Relaxed crystal structures

BaSrI3 (Cmc21), relaxed in r2SCAN+rVV10:
{"group": "Cmc2_1", "cell": {"a": 11.037, "b": 19.002, "c": 8.097}, "sites": [["Sr", "4a", 0, 0.332, 0.435], ["Sr", "4a", 0, 0.201, 0.0046], ["Ba", "8b", 0.2082, 0.4017, 0.008], ["I", "4a", 0, 0.1395, 0.3858], ["I", "8b", 0.2001, 0.9279, 0.4138], ["I", "4a", 0, 0.5304, 0.2095], ["I", "8b", 0.3052, 0.2354, 0.2125]]}

RaBaI3 (Cmc21), relaxed in r2SCAN+rVV10:
{"group": "Cmc2_1", "cell": {"a": 11.279, "b": 19.759, "c": 8.338}, "sites": [["Ba", "4a", 0, 0.3342, 0.44], ["Ba", "4a", 0, 0.1989, -0.0043], ["Ra", "8b", 0.2064, 0.4017, -0.0019], ["I", "4a", 0, 0.1447, 0.3936], ["I", "8b", 0.2091, 0.9272, 0.4117], ["I", "4a", 0, 0.5244, 0.2088], ["I", "8b", 0.2918, 0.2382, 0.2085]]}

RaBaI3 (Cmc21), relaxed in r2SCAN+rVV10:
{"group": "Cmc2_1", "cell": {"a": 11.402, "b": 19.486, "c": 8.26}, "sites": [["Ra", "4a", 0, 0.3325, 0.44], ["Ra", "4a", 0, 0.1944, -0.0004], ["Ba", "8b", 0.2036, 0.4014, -0.0009], ["I", "4a", 0, 0.1367, 0.4209], ["I", "8b", 0.2119, 0.9326, 0.4025], ["I", "4a", 0, 0.5238, 0.2171], ["I", "8b", 0.2807, 0.2376, 0.2167]]}

BaSrI3 (Cmc21), relaxed in r2SCAN+rVV10:
{"group": "Cmc2_1", "cell": {"a": 10.764, "b": 18.837, "c": 8.247}, "sites": [["Ba", "4a", 0, 0.3286, 0.44], ["Ba", "4a", 0, 0.1931, 0.0196], ["Sr", "8b", 0.1971, 0.4022, 0.014], ["I", "4a", 0, 0.1312, 0.4297], ["I", "8b", 0.2087, 0.9357, 0.3958], ["I", "4a", 0, 0.5349, 0.2229], ["I", "8b", 0.2859, 0.2345, 0.2342]]}

BaSrI3 (Cc), relaxed in r2SCAN+rVV10:
{"group": "Cc", "cell": {"a": 10.845, "b": 18.701, "c": 8.242, "beta": 91.16}, "sites": [["Ba", "4a", 0.005, 0.3347, 0.44], ["Ba", "4a", 0.2178, 0.4008, 0.0177], ["Sr", "4a", 0.8064, 0.4006, 0.0155], ["Sr", "4a", 0.0137, 0.2006, 0.0133], ["I", "4a", 0.016, 0.136, 0.3953], ["I", "4a", 0.2068, 0.9344, 0.4008], ["I", "4a", 0.8094, 0.9278, 0.4244], ["I", "4a", 0.0058, 0.5253, 0.2304], ["I", "4a", 0.3058, 0.2348, 0.2276], ["I", "4a", 0.7137, 0.2385, 0.2288]]}

RaSrI3 (Cmc21), relaxed in r2SCAN+rVV10:
{"group": "Cmc2_1", "cell": {"a": 11.007, "b": 18.972, "c": 8.331}, "sites": [["Ra", "4a", 0, 0.3301, 0.44], ["Ra", "4a", 0, 0.1906, 0.0203], ["Sr", "8b", 0.1962, 0.4021, 0.0122], ["I", "4a", 0, 0.131, 0.4426], ["I", "8b", 0.2109, 0.9379, 0.3906], ["I", "4a", 0, 0.5333, 0.2286], ["I", "8b", 0.283, 0.2331, 0.238]]}

BaSrI3 (Cm), relaxed in r2SCAN+rVV10:
{"group": "Cm", "cell": {"a": 18.682, "b": 10.85, "c": 8.245, "beta": 89.37}, "sites": [["Ba", "2a", 0.333, 0, 0.44], ["Sr", "2a", 0.1978, 0, 0.0153], ["Sr", "4b", 0.3957, 0.2041, 0.0189], ["I", "2a", 0.1366, 0, 0.3977], ["I", "4b", 0.9262, 0.1981, 0.4043], ["I", "2a", 0.5207, 0, 0.2334], ["I", "4b", 0.2347, 0.2962, 0.2291], ["Ba", "2a", 0.6635, 0, 0.9477], ["Sr", "2a", 0.7971, 0, 0.5182], ["Ba", "4b", 0.5949, 0.2072, 0.5227], ["I", "2a", 0.864, 0, 0.8999], ["I", "4b", 0.0635, 0.1994, 0.9274], ["I", "2a", 0.4692, 0, 0.738], ["I", "4b", 0.7616, 0.2954, 0.7337]]}

LaYI3 (C2/m), relaxed in r2SCAN+rVV10:
{"group": "C2/m", "cell": {"a": 18.349, "b": 4.143, "c": 11.934, "beta": 120.59}, "sites": [["Y", "4i", 0.0733, 0, 0.9562], ["La", "4i", 0.6334, 0, 0.283], ["I", "4i", 0.7201, 0, 0.1119], ["I", "4i", 0.4494, 0, 0.2569], ["I", "4i", 0.1563, 0, 0.5147]]}

BaSrI3 (P3m1), relaxed in r2SCAN+rVV10:
{"group": "P3m1", "cell": {"a": 10.89, "c": 8.205}, "sites": [["Ba", "1b", "1/3", "2/3", 0.44], ["Sr", "3d", 0.1992, -0.1992, 0.0148], ["I", "3d", 0.1385, -0.1385, 0.3996], ["I", "3d", 0.5317, -0.5317, 0.2256], ["Sr", "1c", "2/3", "1/3", 0.9549], ["Ba", "3d", 0.804, 0.196, 0.5277], ["I", "3d", 0.8669, 0.1331, 0.926], ["I", "3d", 0.4692, -0.4692, 0.7337]]}

BaSrI3 (Cmc21), relaxed in r2SCAN:
{"group": "Cmc2_1", "cell": {"a": 11.167, "b": 19.17, "c": 8.198}, "sites": [["Sr", "4a", 0, 0.3312, 0.435], ["Sr", "4a", 0, 0.2006, 0.0033], ["Ba", "8b", 0.2082, 0.4016, 0.0075], ["I", "4a", 0, 0.1405, 0.3831], ["I", "8b", 0.2016, 0.9275, 0.4108], ["I", "4a", 0, 0.5317, 0.209], ["I", "8b", 0.3074, 0.2349, 0.2131]]}
